Relaxed surfaces of Mo3Zn3N (Fd-3m)

Miller indices refer to the conventional cell with roughly a = 11.4 Å. A slab's termination, or an adsorbate's site, needn't be the most stable one. Unless it was free, the lattice is the bulk crystal's, which may come from another functional.

A (111) slab (24 Mo, 8 N and 24 Zn atoms), relaxed in r2SCAN with the first 21 atoms held:
56
Lattice="7.9583 0 0 -3.9791 6.8921 0 0 0 26.1198" pbc="T T F"
Mo 4.443 0.268 11.466
Mo 7.494 0.268 11.466
Mo 5.969 2.91 11.466
N 0 2.297 11.899
N 3.979 2.297 11.899
Zn -1.99 5.743 11.899
N 1.99 5.743 11.899
Mo 1.99 1.685 12.332
Mo 0.464 4.327 12.332
Mo 3.515 4.327 12.332
Zn -1.99 4.195 13.788
Zn -3.331 6.518 13.788
Zn -0.648 6.518 13.788
Mo -0.464 2.029 13.956
Mo 4.443 2.029 13.956
Mo 1.99 6.279 13.956
Zn 1.99 3.446 14.317
Zn 1.99 1.149 15.148
N 5.969 1.149 15.148
Zn 0 4.595 15.148
Zn 3.979 4.595 15.148
Zn -0.662 1.915 6.977
Zn 4.642 1.915 6.977
Zn 1.99 6.508 6.977
Zn -1.99 5.743 7.637
Mo 1.99 1.8 7.673
Mo 0.564 4.269 7.673
Mo 3.415 4.269 7.673
Zn 0.001 0 8.496
Zn 3.978 0 8.496
Zn -1.99 3.447 8.496
N 1.99 3.446 8.819
Zn 5.969 1.149 9.446
Mo 0.4 2.528 9.833
Mo 3.579 2.528 9.833
Mo 1.99 5.281 9.833
Zn 1.99 0.385 9.997
Zn -0.662 4.977 9.997
Zn 4.641 4.977 9.997
Zn -1.99 5.743 16.018
Mo 4.446 0.27 16.456
Mo 7.491 0.27 16.456
Zn 0.702 2.703 16.535
Zn 3.277 2.703 16.535
Mo 5.969 2.907 16.456
Zn 1.99 4.933 16.535
Mo 1.99 0.66 17.954
Mo -0.423 4.839 17.954
Mo 4.402 4.839 17.954
N -1.99 3.614 18.539
N -3.834 6.808 18.539
N -0.146 6.808 18.539
Mo -0.672 1.91 18.579
Mo 4.651 1.91 18.579
Mo 1.99 6.519 18.579
Zn 1.99 3.446 18.718

A (111) slab (24 Mo, 8 N and 24 Zn atoms), relaxed in r2SCAN with the first 21 atoms held:
56
Lattice="7.9583 0 0 -3.9791 6.8921 0 0 0 26.7454" pbc="T T F"
Mo 1.99 1.685 10.972
Mo 0.464 4.327 10.972
Mo 3.515 4.327 10.972
Zn -1.99 4.195 12.428
Zn -3.331 6.518 12.428
Zn -0.648 6.518 12.428
Mo -0.464 2.029 12.597
Mo 4.443 2.029 12.597
Mo 1.99 6.279 12.597
Zn 1.99 3.446 12.957
Zn 1.99 1.149 13.788
N 5.969 1.149 13.788
Zn 0 4.595 13.788
Zn 3.979 4.595 13.788
Zn -1.99 5.743 14.618
Mo 4.443 0.268 14.979
Mo 7.494 0.268 14.979
Mo 5.969 2.91 14.979
Zn 0.648 2.672 15.148
Zn 3.331 2.672 15.148
Zn 1.99 4.995 15.148
Zn 4.083 0.06 7.301
Zn 7.854 0.06 7.301
Zn 5.969 3.326 7.301
N 1.99 3.446 7.676
Zn 5.969 1.149 8.094
Zn 1.99 0.368 8.545
Zn -0.676 4.985 8.545
Zn 4.655 4.985 8.545
Mo 0.481 2.575 8.552
Mo 3.499 2.575 8.552
Mo 1.99 5.188 8.552
Mo 4.434 0.263 10.136
Mo 7.503 0.263 10.136
Mo 5.969 2.92 10.136
Zn -1.99 5.743 10.497
N -0.019 2.287 10.577
N 3.998 2.287 10.577
N 1.99 5.765 10.577
Mo 1.99 0.637 16.621
Mo -0.443 4.851 16.621
Mo 4.422 4.851 16.621
N 4.03 0.029 16.969
N 7.907 0.029 16.969
N 5.969 3.387 16.969
Zn 1.99 3.446 17.133
Mo -0.442 2.042 17.513
Mo 4.422 2.042 17.513
Mo 1.99 6.254 17.513
Mo -1.99 4.246 18.837
Mo -3.286 6.492 18.837
Mo -0.693 6.492 18.837
Zn 1.99 1.941 19.132
Zn 0.686 4.199 19.132
Zn 3.293 4.199 19.132
Zn 5.969 1.149 19.437

A (211) slab (60 Mo, 20 N and 60 Zn atoms), relaxed in r2SCAN with the first 52 atoms held:
140
Lattice="7.9583 0 0 0 19.4937 0 0 0 26.0668" pbc="T T F"
Mo 4.443 1.191 11.004
Mo 7.494 1.191 11.004
Mo 4.443 15.812 11.004
Mo 7.494 15.812 11.004
Zn 4.627 7.858 11.11
Zn 7.31 7.858 11.11
Zn 1.99 14.356 11.136
Mo 1.99 2.816 11.349
Mo 1.99 7.689 11.349
Zn 1.99 0 11.885
N 5.969 0 11.885
Zn 5.969 5.667 11.885
N 1.99 9.747 11.885
Zn 5.969 9.747 11.885
Zn 5.969 13.826 11.885
Mo 1.99 11.804 12.421
Mo 1.99 16.678 12.421
Zn 1.99 5.138 12.633
Zn 4.627 11.636 12.659
Zn 7.31 11.636 12.659
Mo 4.443 3.682 12.765
Mo 7.494 3.682 12.765
Mo 4.443 18.302 12.765
Mo 7.494 18.302 12.765
Zn 0 6.498 13.033
Zn 3.979 6.498 13.033
N 0 16.245 13.033
N 3.979 16.245 13.033
Mo 0.464 9.314 13.301
Mo 3.515 9.314 13.301
Mo 0.464 14.187 13.301
Mo 3.515 14.187 13.301
Zn 0.648 1.36 13.408
Zn 3.331 1.36 13.408
Zn 5.969 7.858 13.433
Mo 5.969 1.191 13.646
Mo 5.969 15.812 13.646
Zn 1.99 3.249 14.182
N 5.969 3.249 14.182
Zn 1.99 7.328 14.182
N 1.99 12.996 14.182
Zn 5.969 12.996 14.182
Zn 1.99 18.663 14.182
Mo 5.969 5.307 14.718
Mo 5.969 10.18 14.718
Zn 5.969 18.134 14.931
Zn 0.648 5.138 14.956
Zn 3.331 5.138 14.956
Mo 0.464 11.804 15.063
Mo 3.515 11.804 15.063
Mo 0.464 16.678 15.063
Mo 3.515 16.678 15.063
Zn 5.969 18.469 7.158
Zn 5.969 3.256 7.393
N 1.99 3.366 7.685
Zn 4.619 5.245 7.888
Zn 7.319 5.245 7.888
Zn 1.99 18.012 7.926
Mo 1.99 5.263 8.101
Zn 3.981 0.017 8.251
Zn 7.956 0.017 8.251
N 4.071 9.645 8.297
N 7.866 9.645 8.297
Mo 1.99 9.807 8.257
Mo 4.591 11.652 8.35
Mo 7.347 11.652 8.35
Zn 0.547 14.226 8.41
Zn 3.432 14.226 8.41
Mo 4.487 16.712 8.391
Mo 7.45 16.712 8.391
Zn 5.969 1.323 8.759
Mo 0.434 2.858 8.763
Mo 3.545 2.858 8.763
Mo 0.558 7.672 8.775
Mo 3.421 7.672 8.775
Mo 5.969 9.364 9.005
Zn 1.99 12.278 9.106
Mo 5.969 14.101 9.139
Zn 5.969 6.628 9.363
Zn 1.99 16.094 9.443
Zn 1.99 0.819 9.52
N 5.969 16.173 9.613
N 1.99 6.51 9.719
Mo 5.969 3.681 10.162
Mo 5.969 18.248 10.183
Zn 0.672 18.147 10.329
Zn 3.307 18.147 10.329
Mo 0.503 10.2 10.374
Mo 3.476 10.2 10.374
Mo 0.429 5.275 10.471
Mo 3.55 5.275 10.471
Zn 5.969 11.655 10.473
Zn 0.082 12.997 10.661
Zn 3.897 12.997 10.661
N 0 3.226 10.769
N 3.98 3.226 10.769
N 0.001 9.736 15.273
N 3.978 9.736 15.273
Zn 0.011 19.449 15.413
Zn 3.968 19.449 15.413
Mo 4.395 7.677 15.554
Mo 7.543 7.677 15.554
Zn 1.99 1.379 15.714
Mo 4.45 2.842 15.666
Mo 7.488 2.842 15.666
Zn 4.64 14.308 15.746
Zn 7.297 14.308 15.746
Mo 1.99 14.264 15.858
Mo 1.99 9.285 15.958
N 5.969 6.656 16.435
N 1.99 16.324 16.433
Zn 5.969 0.775 16.457
Zn 5.969 12.189 16.552
Zn 5.969 16.329 16.572
Zn 1.99 6.416 16.724
Mo 1.99 3.733 16.964
Mo 1.99 18.316 17.068
Mo 4.603 5.225 17.229
Mo 7.335 5.225 17.229
Mo 4.57 10.054 17.176
Mo 7.367 10.054 17.176
Zn 1.99 11.373 17.542
Zn 4.606 18.193 17.627
Zn 7.331 18.193 17.627
N 0.109 3.295 17.72
N 3.87 3.295 17.72
Mo 0.53 15.712 17.676
Mo 3.449 15.712 17.676
Zn 0.025 12.857 17.817
Zn 3.954 12.857 17.817
Mo 0.433 1.241 17.851
Mo 3.546 1.241 17.851
Mo 5.969 3.03 17.855
Mo 5.969 8.009 17.922
Zn 0.699 7.959 18.127
Zn 3.28 7.959 18.127
Zn 5.969 14.422 18.141
N 1.99 0.317 18.513
Zn 5.969 0.547 18.917
Zn 1.99 13.847 18.852

A (110) slab (36 Mo, 12 N and 36 Zn atoms), relaxed in r2SCAN with the first 28 atoms held:
84
Lattice="7.9583 0 0 0 11.2547 0 0 0 25.1762" pbc="T T F"
Zn 0 0 11.269
Zn 3.979 0 11.269
Mo 5.969 2.063 11.269
Zn 0.648 2.355 11.269
Zn 3.331 2.355 11.269
Mo 1.99 4.877 11.269
N 0 5.627 11.269
N 3.979 5.627 11.269
Mo 5.969 6.378 11.269
Zn 4.627 8.899 11.269
Zn 7.31 8.899 11.269
Mo 1.99 9.191 11.269
Zn 1.99 0.458 12.61
Zn 5.969 10.796 12.61
Mo 4.443 4.221 12.794
Mo 7.494 4.221 12.794
Mo 0.464 7.034 12.794
Mo 3.515 7.034 12.794
Zn 1.99 2.814 13.259
N 5.969 2.814 13.259
N 1.99 8.441 13.259
Zn 5.969 8.441 13.259
Mo 4.443 1.407 13.723
Mo 7.494 1.407 13.723
Mo 0.464 9.848 13.723
Mo 3.515 9.848 13.723
Zn 1.99 5.169 13.907
Zn 5.969 6.086 13.907
Zn 0.634 3.177 7.045
Zn 3.346 3.177 7.045
Zn 4.613 8.078 7.045
Zn 7.325 8.078 7.045
Zn 0 5.627 7.072
Zn 3.979 5.627 7.072
N 0 0 7.285
N 3.979 0 7.285
Mo 1.99 0.444 7.447
Mo 5.969 10.811 7.447
Mo 5.969 3.685 7.53
Mo 1.99 7.57 7.53
Zn 1.99 5.122 8.537
Zn 5.969 6.133 8.537
Mo 4.506 1.381 8.783
Mo 7.431 1.381 8.783
Mo 0.527 9.874 8.783
Mo 3.452 9.874 8.783
Zn 1.99 2.77 9.144
Zn 5.969 8.484 9.144
N 5.969 2.797 9.329
N 1.99 8.457 9.329
Mo 4.46 4.245 9.734
Mo 7.478 4.245 9.734
Mo 0.48 7.009 9.734
Mo 3.499 7.009 9.734
Zn 1.99 0.49 9.993
Zn 5.969 10.765 9.993
N 0 0 15.182
N 3.979 0 15.182
Mo 1.99 0.734 15.258
Zn 0.698 3.263 15.266
Zn 3.281 3.263 15.266
Mo 5.969 3.607 15.272
Mo 1.99 7.648 15.272
Zn 4.678 7.992 15.266
Zn 7.26 7.992 15.266
Mo 5.969 10.521 15.258
Zn 0 5.627 15.416
Zn 3.979 5.627 15.416
Mo 4.596 1.439 16.679
Mo 7.342 1.439 16.679
Mo 0.617 9.816 16.679
Mo 3.362 9.816 16.679
Zn 1.99 5.14 17.079
Zn 5.969 6.115 17.079
Zn 1.99 2.748 17.407
Zn 5.969 8.506 17.407
Mo 4.639 3.853 17.496
Mo 7.299 3.853 17.496
Mo 0.659 7.401 17.496
Mo 3.32 7.401 17.496
Zn 1.99 0.466 17.945
Zn 5.969 10.789 17.945
N 5.969 2.434 17.993
N 1.99 8.82 17.993

A (311) slab (48 Mo, 16 N and 48 Zn atoms), relaxed in r2SCAN with the first 42 atoms held:
112
Lattice="7.9583 0 0 -3.9791 13.1973 0 0 0 28.1222" pbc="T T F"
Zn 1.99 0.6 11.67
N 5.969 0.6 11.67
Zn 0 7.199 11.67
Zn 3.979 7.199 11.67
Zn -1.99 8.607 11.827
Mo -0.464 4.379 11.896
Mo 4.443 4.379 11.896
Zn 1.99 8.216 12.657
Mo -1.99 11.118 12.688
Mo 0.464 12.777 12.745
Mo 3.515 12.777 12.745
Zn 0.648 2.204 12.933
Zn 3.331 2.204 12.933
Mo 5.969 2.08 13.197
Zn 1.99 4.199 13.367
N 5.969 4.199 13.367
N 0 10.798 13.367
N 3.979 10.798 13.367
Mo 5.969 6.319 13.536
Zn 0.648 6.194 13.8
Zn 3.331 6.194 13.8
Mo -0.464 8.818 13.989
Mo 4.443 8.818 13.989
Mo 1.99 10.478 14.045
Zn 1.99 0.182 14.077
Mo -0.464 4.019 14.837
Mo 4.443 4.019 14.837
Zn 1.99 12.988 14.906
Zn 0 1.2 15.063
Zn 3.979 1.2 15.063
N -1.99 7.798 15.063
Zn 1.99 7.798 15.063
Zn 1.99 2.608 15.221
Mo -0.464 11.578 15.29
Mo 4.443 11.578 15.29
Zn 5.969 2.217 16.05
Mo 1.99 5.119 16.082
Mo -0.464 6.779 16.138
Mo 4.443 6.779 16.138
Zn 0.648 9.403 16.326
Zn 3.331 9.403 16.326
Mo -1.99 9.278 16.59
Zn 1.99 12.008 7.157
Zn 5.969 1.6 8.048
Zn -1.99 11.667 8.004
Zn 4.045 0.034 8.068
Zn 7.892 0.034 8.068
Zn 5.969 6.119 8.159
Mo 0.538 2.792 8.323
Mo 3.441 2.792 8.323
N 1.99 6.45 8.612
Mo 0.545 10.486 8.73
Mo 3.435 10.486 8.73
Zn 1.99 0.867 9.195
Mo 0.439 5.505 9.321
Mo 3.541 5.505 9.321
Zn -0.635 8.074 9.257
Zn 4.614 8.074 9.257
Mo 5.969 3.841 9.423
Mo 1.99 8.072 9.741
Zn -1.99 10.095 9.887
N -0.006 3.624 10.059
N 3.985 3.624 10.059
N 1.99 10.165 10.107
Mo 1.99 12.27 10.216
Zn -3.317 12.21 10.372
Zn -0.663 12.21 10.372
Mo -0.45 1.599 10.556
Mo 4.429 1.599 10.556
Mo 1.99 3.21 10.641
Zn 5.969 6.212 10.658
Zn 1.99 5.755 11.507
Mo 0.407 10.007 11.455
Mo 3.573 10.007 11.455
N -0.005 4.814 16.744
N 3.984 4.814 16.744
N -1.99 11.385 16.724
Zn 1.99 11.429 16.745
Mo 1.99 0.327 16.909
Zn 4.636 0.215 17.206
Zn 7.302 0.215 17.206
Mo 0.442 2.853 17.405
Mo 3.538 2.853 17.405
Mo 5.969 4.457 17.433
Zn 1.99 7.354 17.457
Zn -1.99 6.94 18.337
Mo -0.493 11.209 18.319
Mo 4.472 11.209 18.319
N 1.99 1.775 18.361
Zn -0.068 8.385 18.491
Zn 4.047 8.385 18.491
Zn 1.99 9.778 18.452
Zn 5.969 1.729 18.713
Mo 0.441 5.52 18.71
Mo 3.538 5.52 18.71
Mo 0.562 0.736 19.471
Mo 3.417 0.736 19.471
Mo 1.99 12.318 19.477
Mo 1.99 3.533 19.596
Zn -0.635 3.328 19.921
Zn 4.614 3.328 19.921
Zn -1.99 9.382 19.869
N 1.99 5.503 20.129
Mo 1.99 7.5 20.103
Zn 5.969 5.373 20.212
N 0.118 12.025 20.237
N 3.861 12.025 20.237
Mo -1.99 11.963 20.326
Mo 0.655 10.024 20.578
Mo 3.324 10.024 20.578
Zn -0.586 7.462 20.796
Zn 4.565 7.462 20.796

A (331) slab (48 Mo, 16 N and 48 Zn atoms), relaxed in r2SCAN with the first 46 atoms held:
112
Lattice="7.9583 0 0 3.9791 17.3446 0 0 0 25.1709" pbc="T T F"
Mo 3.515 8.322 10.737
Mo 8.423 8.322 10.737
Zn 8.607 15.073 10.713
Zn 11.289 15.073 10.713
Mo 5.969 14.789 10.78
Mo 4.443 2.632 11.125
Mo 7.494 2.632 11.125
Zn 1.99 4.108 11.254
N 5.969 4.108 11.254
Zn 3.979 12.78 11.254
Zn 7.958 12.78 11.254
Mo 4.443 5.584 11.383
Mo 7.494 5.584 11.383
Mo 9.948 10.772 11.727
Zn 4.627 10.488 11.794
Zn 7.31 10.488 11.794
Mo 4.443 17.238 11.77
Mo 7.494 17.238 11.77
Zn 1.99 1.964 12.425
Mo 5.969 8.033 12.373
N 3.979 7.303 12.545
N 7.958 7.303 12.545
Zn 9.948 13.534 12.454
N 5.969 15.975 12.545
Zn 9.948 15.975 12.545
Zn 5.969 1.072 12.635
Mo 1.99 6.573 12.717
Zn 5.969 12.642 12.664
Zn 3.331 4.118 13.295
Zn 8.607 4.118 13.295
Mo 4.443 14.713 13.319
Mo 7.494 14.713 13.319
Mo 5.969 3.834 13.362
Mo 3.515 9.022 13.707
Mo 8.423 9.022 13.707
Zn 3.979 1.826 13.836
Zn 7.958 1.826 13.836
Zn 5.969 10.498 13.836
N 9.948 10.498 13.836
Mo 3.515 11.974 13.965
Mo 8.423 11.974 13.965
Mo 5.969 17.162 14.309
Mo 4.443 6.284 14.352
Mo 7.494 6.284 14.352
Zn 8.607 16.878 14.376
Zn 11.289 16.878 14.376
Zn 1.99 0.673 7.219
Zn 1.99 3.003 7.349
Zn 9.948 17.302 7.356
Zn 4.589 8.847 7.962
Zn 7.348 8.847 7.962
Zn 5.969 11.363 8.226
Mo 4.565 1.931 8.35
Mo 7.373 1.931 8.35
Zn 3.983 6.456 8.44
Zn 7.955 6.456 8.44
Mo 1.99 8.413 8.448
N 5.969 15.165 8.476
Zn 9.948 15.165 8.464
Mo 4.647 13.614 8.824
Mo 7.29 13.614 8.824
Mo 4.511 16.536 8.88
Mo 7.427 16.536 8.88
Zn 3.327 4.154 9.098
Zn 8.611 4.154 9.098
Mo 5.969 4.156 9.24
Mo 3.462 10.854 9.343
Mo 8.475 10.854 9.343
Zn 9.948 12.973 9.505
Mo 1.99 1.62 9.819
Zn 5.969 7.07 9.752
N 3.991 0.921 10.005
N 7.946 0.921 10.005
Zn 1.99 6.211 9.987
Zn 5.969 9.545 9.983
Mo 5.969 0.151 10.135
N 9.948 9.567 10.053
Zn 1.99 2.603 14.946
N 5.969 5.002 15.049
Mo 9.948 14.429 14.954
Zn 5.969 8.397 15.087
N 4.02 13.719 15.069
N 7.917 13.719 15.069
Zn 5.969 1.591 15.209
Zn 1.99 5.064 15.232
Zn 1.99 7.52 15.315
Mo 5.969 12.911 15.316
Mo 4.497 3.734 15.911
Mo 7.44 3.734 15.911
Mo 9.948 10.279 15.907
Zn 4.686 10.548 16.012
Zn 7.252 10.548 16.012
Mo 4.467 15.387 16.26
Mo 7.47 15.387 16.26
N 5.969 16.847 16.38
Mo 0.561 1.033 16.546
Mo 3.418 1.033 16.546
Mo 5.969 6.193 16.649
Zn 3.987 8.185 16.571
Zn 7.95 8.185 16.571
Mo 3.434 12.79 16.822
Mo 8.504 12.79 16.822
Zn 9.948 17.088 16.867
Zn 3.322 5.857 17.229
Zn 8.616 5.857 17.229
Mo 1.99 3.18 17.396
N 9.948 11.604 17.356
Mo 5.969 2.459 17.592
Zn 9.948 14.837 17.644
N 3.939 2.704 17.678
N 7.999 2.704 17.678
Zn 5.969 13.662 17.768
